Relaxed structures: Fm-3m Ir2P(111) on P63mc InN(10-10)

3 cells of Ir2P(111) on 2 of InN(10-10), with [11-2] along [1-21-3]; the film is strained by +4.5% and −2.4% in the plane and −1.0% along its normal. The learned potential PET-MAD placed the film on the substrate, for up to three pairs of terminations. DFT then relaxed up to 6 Å on each side of the interface, with the rest of the substrate held and the rest of the film rigid, and the same atoms of each slab alone.

The strained slab of Fm-3m Ir2P(111) alone (24 Ir and 12 P atoms), relaxed in r2SCAN+rVV10:
36
Lattice="3.5404 5.723 0 -3.5404 5.723 0 0 0 24" pbc="T T F"
Ir -1.734 3.297 6.579
Ir 1.806 5.204 6.579
Ir -1.734 7.111 6.579
P -0.559 1.389 7.246
P -0.558 5.204 7.245
P -0.559 9.019 7.246
Ir 0.591 3.296 8.072
Ir -2.95 5.204 8.073
Ir 0.591 7.112 8.072
Ir -0.664 1.389 9.607
Ir -0.664 5.204 9.606
Ir -0.664 9.019 9.607
P 0.475 3.296 10.431
P -3.066 5.204 10.431
P 0.475 7.112 10.431
Ir -1.895 3.297 11.193
Ir 1.645 5.204 11.193
Ir -1.896 7.112 11.193
Ir 0.394 3.297 12.792
Ir -3.146 5.204 12.792
Ir 0.394 7.112 12.792
P -1.98 3.297 13.565
P 1.56 5.205 13.565
P -1.98 7.112 13.565
Ir -0.836 1.387 14.377
Ir -0.836 5.202 14.377
Ir -0.836 9.018 14.377
Ir 1.434 5.202 15.895
Ir -2.107 7.11 15.895
Ir 1.434 9.018 15.895
P -0.986 5.203 16.8
P 2.555 7.111 16.8
P -0.986 9.018 16.8
Ir 0.211 3.295 17.413
Ir 0.211 7.111 17.413
Ir 0.211 10.926 17.413
